Relaxed structures from a DFT study of the reaction O-H* + O-Hf(NEtMe)3* → (O)2Hf(NEtMe)2* + HNEtMe (later ligand exchange; following O-H* + Hf(NEtMe)4 → O-Hf(NEtMe)3* + HNEtMe; the grafted Hf is bonded to two O and one OH of the surface) on hydroxylated monoclinic ZrO2(001), with 7.5 bridging OH per nm²

They can include metastable forms and reference structures, such as a clean host or a free molecule. Learned potentials proposed many of the starting structures, and made any amorphous part.

A slab (C6H30HfN2O72Zr32), relaxed in r2SCAN+rVV10 with the first 36 atoms held:
143
Lattice="10.2553 0 0 0 10.4642 0 0 0 30" pbc="T T F"
H 3.344 1.965 6.001
H 8.471 1.965 6.001
H 3.344 7.197 6
H 8.47 7.197 6.002
O 3.894 1.322 6.456
O 9.021 1.323 6.457
O 3.893 6.554 6.456
O 9.021 6.554 6.457
H 0.603 0.282 6.557
H 5.73 0.278 6.562
H 0.602 5.511 6.561
H 5.73 5.51 6.561
O 4.349 3.903 6.783
O 9.478 3.904 6.783
O 4.349 9.136 6.783
O 9.477 9.136 6.783
O 1.222 0.825 7.076
O 6.349 0.824 7.077
O 1.222 6.057 7.077
O 6.349 6.056 7.077
Zr 3.026 5.014 7.702
Zr 8.153 5.014 7.702
Zr 3.026 10.246 7.702
Zr 8.154 10.246 7.702
Zr 5.121 2.435 7.93
Zr 10.249 2.435 7.93
Zr 5.122 7.667 7.93
Zr 10.249 7.667 7.93
O 1.74 3.493 8.247
O 6.868 3.492 8.246
O 1.74 8.725 8.247
O 6.868 8.724 8.246
O 3.649 1.244 9.036
O 8.777 1.244 9.037
O 3.649 6.476 9.036
O 8.777 6.476 9.037
O 4.073 3.928 9.332
O 9.195 3.925 9.346
O 4.066 9.154 9.335
O 9.199 9.155 9.334
O 0.868 1.628 9.829
O 0.863 6.86 9.84
O 5.981 1.652 9.852
O 5.983 6.882 9.86
Zr 2.499 2.801 10.23
Zr 2.494 8.027 10.237
Zr 7.63 8.032 10.24
Zr 7.618 2.809 10.251
Zr 4.76 0.216 10.666
Zr 9.884 0.229 10.669
Zr 4.774 5.447 10.686
Zr 9.877 5.458 10.681
O 1.297 4.273 10.999
O 6.461 4.306 10.996
O 1.297 9.497 11.003
O 6.453 9.524 10.971
O 3.187 1.33 11.613
O 8.313 1.336 11.626
O 3.189 6.569 11.641
O 8.307 6.566 11.647
O 3.656 3.869 11.886
O 8.793 3.89 11.947
O 3.649 9.11 11.911
O 8.794 9.094 11.917
O 0.412 0.954 12.535
O 5.521 0.896 12.558
O 5.507 6.124 12.618
O 0.412 6.185 12.559
Zr 2.087 4.996 12.853
Zr 7.249 5.001 12.93
Zr 2.083 10.238 12.86
Zr 7.225 10.222 12.858
Zr 4.36 2.416 13.277
Zr 9.474 2.43 13.332
Zr 9.45 7.636 13.33
Zr 4.33 7.659 13.31
O 6.056 3.5 13.63
O 5.999 8.765 13.646
O 0.873 3.591 13.714
O 0.844 8.806 13.738
O 2.78 1.3 14.19
O 7.883 1.297 14.208
O 2.72 6.524 14.268
O 7.916 6.545 14.266
O 3.261 3.977 14.421
O 3.193 9.231 14.482
O 8.325 9.214 14.474
O 8.365 4.001 14.581
O 10.228 1.68 15.241
O 5.061 1.789 15.313
O 4.988 7.073 15.334
O 10.247 6.946 15.414
Zr 1.705 2.795 15.59
Zr 6.854 2.776 15.586
Zr 6.808 8.01 15.584
Zr 1.698 8.07 15.58
Zr 8.932 0.204 15.826
Zr 3.789 0.256 15.839
Zr 3.846 5.386 15.773
Zr 8.945 5.45 16.11
O 5.664 4.513 16.239
O 0.522 9.68 16.436
O 5.616 9.689 16.396
O 0.378 4.125 16.568
H 6.278 5.207 16.609
O 2.393 1.281 16.758
O 7.612 1.295 16.769
O 7.365 6.487 16.77
H 1.149 10.337 16.813
H 6.252 10.278 16.846
O 2.893 3.979 16.939
O 2.473 6.564 16.933
O 2.973 9.106 17.048
O 8.066 9.083 17.005
O 7.934 3.831 17.147
H 3.61 8.478 17.4
H 8.482 3.136 17.523
H 8.523 8.494 17.608
Hf 1.533 5.117 17.931
H 0.072 8.012 18.128
N 9.806 5.968 18.372
C 9.86 7.345 18.856
H 4.63 3.396 18.952
H 7.135 5.269 18.96
H 8.862 7.734 19.102
H 2.325 2.564 19.24
H 9.358 4.07 19.173
C 9.243 5.122 19.458
N 2.267 4.589 19.753
C 7.784 5.378 19.825
H 0.178 7.432 19.794
C 4.269 3.104 19.941
C 2.749 3.234 19.998
H 4.574 2.071 20.128
H 7.644 6.373 20.249
H 9.857 5.255 20.362
H 7.479 4.655 20.585
H 2.12 6.503 20.606
H 4.758 3.734 20.686
C 2.462 5.494 20.865
H 2.375 2.88 20.971
H 3.515 5.586 21.158
H 1.896 5.18 21.755

A slab (C6H30HfN2O72Zr32), relaxed in r2SCAN+rVV10 with the first 36 atoms held:
143
Lattice="10.2553 0 0 0 10.4642 0 0 0 30" pbc="T T F"
H 3.344 1.965 6.001
H 8.471 1.965 6.001
H 3.344 7.197 6
H 8.47 7.197 6.002
O 3.894 1.322 6.456
O 9.021 1.323 6.457
O 3.893 6.554 6.456
O 9.021 6.554 6.457
H 0.603 0.282 6.557
H 5.73 0.278 6.562
H 0.602 5.511 6.561
H 5.73 5.51 6.561
O 4.349 3.903 6.783
O 9.478 3.904 6.783
O 4.349 9.136 6.783
O 9.477 9.136 6.783
O 1.222 0.825 7.076
O 6.349 0.824 7.077
O 1.222 6.057 7.077
O 6.349 6.056 7.077
Zr 3.026 5.014 7.702
Zr 8.153 5.014 7.702
Zr 3.026 10.246 7.702
Zr 8.154 10.246 7.702
Zr 5.121 2.435 7.93
Zr 10.249 2.435 7.93
Zr 5.122 7.667 7.93
Zr 10.249 7.667 7.93
O 1.74 3.493 8.247
O 6.868 3.492 8.246
O 1.74 8.725 8.247
O 6.868 8.724 8.246
O 3.649 1.244 9.036
O 8.777 1.244 9.037
O 3.649 6.476 9.036
O 8.777 6.476 9.037
O 4.073 3.928 9.333
O 9.195 3.925 9.346
O 4.067 9.154 9.334
O 9.199 9.156 9.334
O 0.868 1.629 9.829
O 0.863 6.86 9.84
O 5.981 1.653 9.852
O 5.983 6.883 9.861
Zr 2.499 2.8 10.23
Zr 2.494 8.028 10.236
Zr 7.63 8.032 10.239
Zr 7.618 2.809 10.251
Zr 4.76 0.216 10.665
Zr 9.884 0.23 10.669
Zr 4.774 5.447 10.687
Zr 9.877 5.457 10.681
O 1.295 4.269 11.002
O 6.461 4.306 10.997
O 1.298 9.5 11.001
O 6.454 9.524 10.971
O 3.187 1.33 11.613
O 8.312 1.337 11.627
O 3.188 6.569 11.64
O 8.307 6.566 11.645
O 3.656 3.869 11.888
O 8.793 3.89 11.948
O 3.649 9.11 11.909
O 8.794 9.095 11.917
O 0.412 0.956 12.537
O 5.521 0.895 12.558
O 5.507 6.123 12.619
O 0.411 6.184 12.557
Zr 2.086 4.994 12.854
Zr 7.249 5 12.931
Zr 2.084 10.24 12.859
Zr 7.226 10.224 12.858
Zr 4.361 2.414 13.278
Zr 9.475 2.432 13.336
Zr 9.45 7.635 13.327
Zr 4.329 7.659 13.308
O 6.057 3.498 13.631
O 5.998 8.765 13.645
O 0.871 3.596 13.725
O 0.847 8.805 13.731
O 2.78 1.301 14.192
O 7.884 1.298 14.21
O 2.719 6.522 14.264
O 7.916 6.547 14.261
O 3.259 3.972 14.425
O 3.194 9.233 14.478
O 8.324 9.216 14.474
O 8.365 4.001 14.583
O 10.225 1.686 15.25
O 5.063 1.788 15.315
O 4.98 7.077 15.334
O 10.244 6.951 15.405
Zr 1.704 2.798 15.603
Zr 6.856 2.777 15.589
Zr 6.802 8.013 15.58
Zr 1.701 8.07 15.57
Zr 8.933 0.202 15.828
Zr 3.791 0.255 15.838
Zr 3.846 5.379 15.771
Zr 8.945 5.46 16.11
O 5.666 4.515 16.233
O 0.53 9.687 16.42
O 5.621 9.692 16.398
O 0.377 4.128 16.587
H 6.283 5.219 16.585
O 2.392 1.277 16.757
O 7.613 1.292 16.772
O 7.347 6.481 16.753
H 1.156 10.348 16.794
H 6.256 10.284 16.844
O 2.463 6.556 16.923
O 2.899 3.986 16.953
O 2.976 9.097 17.043
O 8.076 9.068 17.012
O 7.936 3.835 17.151
H 3.615 8.471 17.396
H 8.503 3.145 17.509
H 8.543 8.459 17.587
Hf 1.53 5.129 17.939
H 0.197 7.998 18.022
N 9.78 5.997 18.328
C 10.037 7.358 18.802
H 7.043 5.362 18.921
H 9.188 4.183 19.224
H 4.312 6.117 19.177
H 9.132 7.847 19.188
C 9.143 5.253 19.443
H 0.906 2.899 19.562
H 0.49 7.368 19.651
N 2.075 4.633 19.837
C 7.693 5.612 19.754
H 3.042 7.181 19.82
H 7.572 6.674 19.979
C 3.766 6.402 20.083
C 1.588 3.348 20.298
H 9.752 5.406 20.347
H 2.408 2.631 20.438
H 7.371 5.052 20.636
C 3.085 5.194 20.706
H 4.488 6.843 20.771
H 3.848 4.433 20.933
H 1.031 3.422 21.244
H 2.643 5.481 21.675

A slab (C6H30HfN2O72Zr32), relaxed in r2SCAN+rVV10 with the first 36 atoms held:
143
Lattice="10.2553 0 0 0 10.4642 0 0 0 30" pbc="T T F"
H 3.344 1.965 6.001
H 8.471 1.965 6.001
H 3.344 7.197 6
H 8.47 7.197 6.002
O 3.894 1.322 6.456
O 9.021 1.323 6.457
O 3.894 6.554 6.456
O 9.021 6.554 6.456
H 0.603 0.282 6.557
H 5.73 0.278 6.562
H 0.602 5.511 6.561
H 5.73 5.51 6.561
O 4.349 3.903 6.783
O 9.478 3.904 6.783
O 4.349 9.136 6.783
O 9.477 9.136 6.783
O 1.222 0.825 7.076
O 6.349 0.824 7.078
O 1.222 6.057 7.077
O 6.349 6.056 7.077
Zr 3.026 5.014 7.702
Zr 8.153 5.014 7.702
Zr 3.026 10.246 7.702
Zr 8.154 10.246 7.702
Zr 5.121 2.435 7.93
Zr 10.249 2.435 7.93
Zr 5.122 7.667 7.93
Zr 10.249 7.667 7.93
O 1.74 3.493 8.247
O 6.868 3.492 8.246
O 1.74 8.725 8.247
O 6.868 8.724 8.246
O 3.649 1.244 9.036
O 8.777 1.244 9.037
O 3.649 6.476 9.036
O 8.777 6.476 9.036
O 4.073 3.928 9.332
O 9.195 3.925 9.345
O 4.066 9.154 9.335
O 9.199 9.155 9.334
O 0.869 1.628 9.83
O 0.863 6.86 9.841
O 5.981 1.652 9.852
O 5.983 6.882 9.86
Zr 2.499 2.8 10.23
Zr 2.494 8.027 10.237
Zr 7.631 8.031 10.24
Zr 7.618 2.809 10.251
Zr 4.76 0.216 10.666
Zr 9.884 0.229 10.669
Zr 4.774 5.447 10.686
Zr 9.877 5.457 10.682
O 1.297 4.272 10.999
O 6.461 4.307 10.995
O 1.297 9.497 11.003
O 6.454 9.524 10.971
O 3.186 1.329 11.613
O 8.313 1.336 11.626
O 3.188 6.568 11.641
O 8.307 6.566 11.647
O 3.656 3.869 11.886
O 8.793 3.89 11.947
O 3.649 9.11 11.911
O 8.794 9.093 11.917
O 0.412 0.953 12.535
O 5.521 0.895 12.558
O 5.507 6.123 12.619
O 0.411 6.184 12.56
Zr 2.088 4.995 12.853
Zr 7.248 5.001 12.93
Zr 2.083 10.237 12.861
Zr 7.225 10.221 12.858
Zr 4.36 2.415 13.277
Zr 9.474 2.429 13.331
Zr 9.449 7.635 13.33
Zr 4.33 7.659 13.311
O 6.056 3.499 13.628
O 5.999 8.765 13.647
O 0.873 3.591 13.714
O 0.843 8.806 13.739
O 2.779 1.3 14.19
O 7.883 1.297 14.207
O 2.72 6.524 14.268
O 7.916 6.544 14.266
O 3.262 3.977 14.421
O 3.192 9.231 14.481
O 8.325 9.213 14.474
O 8.366 4.001 14.58
O 10.228 1.681 15.243
O 5.06 1.79 15.313
O 4.989 7.073 15.335
O 10.245 6.946 15.418
Zr 1.705 2.794 15.591
Zr 6.853 2.775 15.584
Zr 6.809 8.009 15.586
Zr 1.697 8.07 15.58
Zr 8.931 0.205 15.825
Zr 3.79 0.255 15.839
Zr 3.846 5.385 15.774
Zr 8.947 5.446 16.108
O 5.664 4.514 16.238
O 0.518 9.676 16.44
O 5.617 9.689 16.394
O 0.379 4.129 16.566
H 6.278 5.205 16.611
O 2.394 1.281 16.758
O 7.609 1.295 16.768
O 7.372 6.489 16.773
H 1.146 10.332 16.818
H 6.252 10.277 16.846
O 2.892 3.98 16.939
O 2.474 6.565 16.933
O 2.973 9.106 17.048
O 8.063 9.088 17.008
O 7.932 3.828 17.145
H 3.608 8.478 17.402
H 8.474 3.132 17.528
H 8.543 8.492 17.585
Hf 1.532 5.12 17.932
H 0.053 8.01 18.166
N 9.806 5.96 18.385
H 4.72 3.524 18.938
C 9.817 7.335 18.873
H 7.146 5.269 18.957
H 8.802 7.706 19.073
H 9.372 4.049 19.16
H 2.472 2.57 19.288
C 9.25 5.095 19.46
N 2.297 4.599 19.743
C 7.789 5.338 19.83
H 0.092 7.43 19.834
C 4.39 3.252 19.943
C 2.866 3.286 20.019
H 4.766 2.251 20.17
H 7.65 6.315 20.296
H 9.862 5.221 20.366
H 2.051 6.529 20.54
H 7.477 4.583 20.555
H 4.846 3.945 20.653
C 2.443 5.546 20.828
H 2.53 2.94 21.009
H 3.489 5.701 21.12
H 1.892 5.231 21.728

A slab (C6H30HfN2O72Zr32), relaxed in r2SCAN+rVV10 with the first 36 atoms held:
143
Lattice="10.2553 0 0 0 10.4642 0 0 0 30" pbc="T T F"
H 3.344 1.965 6.001
H 8.471 1.965 6.001
H 3.344 7.197 6
H 8.47 7.197 6.002
O 3.894 1.322 6.456
O 9.021 1.323 6.457
O 3.893 6.554 6.456
O 9.021 6.554 6.457
H 0.603 0.282 6.557
H 5.73 0.278 6.562
H 0.602 5.511 6.561
H 5.73 5.51 6.561
O 4.349 3.903 6.783
O 9.478 3.904 6.783
O 4.349 9.136 6.783
O 9.477 9.136 6.783
O 1.222 0.825 7.076
O 6.349 0.824 7.077
O 1.222 6.057 7.077
O 6.349 6.056 7.077
Zr 3.026 5.014 7.702
Zr 8.153 5.014 7.702
Zr 3.026 10.246 7.702
Zr 8.154 10.246 7.702
Zr 5.121 2.435 7.93
Zr 10.249 2.435 7.93
Zr 5.122 7.667 7.93
Zr 10.249 7.667 7.93
O 1.74 3.493 8.247
O 6.868 3.492 8.246
O 1.74 8.725 8.247
O 6.868 8.724 8.246
O 3.649 1.244 9.036
O 8.777 1.244 9.037
O 3.649 6.476 9.036
O 8.777 6.476 9.037
O 4.073 3.928 9.333
O 9.195 3.925 9.346
O 4.067 9.154 9.334
O 9.199 9.156 9.334
O 0.868 1.629 9.83
O 0.863 6.86 9.841
O 5.982 1.652 9.852
O 5.983 6.882 9.86
Zr 2.499 2.8 10.23
Zr 2.494 8.027 10.236
Zr 7.63 8.032 10.239
Zr 7.618 2.809 10.251
Zr 4.76 0.216 10.665
Zr 9.884 0.23 10.67
Zr 4.774 5.447 10.686
Zr 9.877 5.457 10.681
O 1.295 4.269 11.002
O 6.461 4.306 10.997
O 1.298 9.499 11.001
O 6.454 9.524 10.971
O 3.187 1.33 11.613
O 8.312 1.337 11.627
O 3.188 6.568 11.64
O 8.308 6.566 11.645
O 3.655 3.869 11.889
O 8.793 3.89 11.948
O 3.649 9.11 11.909
O 8.794 9.095 11.917
O 0.411 0.955 12.538
O 5.521 0.895 12.559
O 5.508 6.124 12.617
O 0.412 6.184 12.557
Zr 2.085 4.993 12.855
Zr 7.249 5 12.931
Zr 2.084 10.239 12.859
Zr 7.226 10.224 12.858
Zr 4.361 2.415 13.279
Zr 9.475 2.432 13.336
Zr 9.451 7.636 13.327
Zr 4.33 7.658 13.307
O 6.055 3.5 13.632
O 5.998 8.766 13.645
O 0.871 3.594 13.724
O 0.849 8.802 13.73
O 2.78 1.301 14.191
O 7.885 1.298 14.21
O 2.72 6.522 14.263
O 7.916 6.547 14.263
O 3.257 3.971 14.427
O 3.195 9.231 14.478
O 8.325 9.216 14.474
O 8.364 4.002 14.582
O 10.225 1.687 15.252
O 5.064 1.787 15.314
O 4.983 7.074 15.333
O 10.245 6.949 15.405
Zr 1.706 2.794 15.603
Zr 6.855 2.778 15.59
Zr 6.803 8.012 15.58
Zr 1.703 8.065 15.573
Zr 8.934 0.202 15.828
Zr 3.791 0.254 15.837
Zr 3.845 5.38 15.773
Zr 8.943 5.463 16.107
O 5.664 4.513 16.24
O 0.53 9.685 16.418
O 5.62 9.69 16.398
O 0.374 4.131 16.586
H 6.28 5.216 16.593
O 2.392 1.275 16.755
O 7.611 1.292 16.772
O 7.348 6.482 16.756
H 1.156 10.345 16.794
H 6.256 10.283 16.844
O 2.471 6.553 16.923
O 2.9 3.982 16.957
O 2.975 9.1 17.043
O 8.075 9.07 17.011
O 7.94 3.834 17.151
H 3.614 8.472 17.394
H 8.507 3.143 17.507
H 8.534 8.465 17.596
Hf 1.522 5.112 17.94
H 0.163 8.016 18.016
N 9.789 6.004 18.324
C 10.028 7.367 18.802
H 7.072 5.282 18.918
H 3.806 5.661 19.092
H 9.258 4.17 19.221
H 9.118 7.836 19.204
C 9.176 5.242 19.439
H 0.497 7.387 19.636
C 7.715 5.556 19.749
N 2.113 4.674 19.84
C 3.49 5.13 20.008
H 7.568 6.615 19.967
H 4.167 4.265 20.086
H 9.773 5.418 20.346
H 0.722 3.326 20.634
H 7.409 4.993 20.635
C 1.703 3.744 20.867
H 2.411 2.906 20.951
H 3.066 6.955 21.092
C 3.706 6.075 21.185
H 4.747 6.404 21.225
H 1.627 4.212 21.857
H 3.475 5.584 22.131
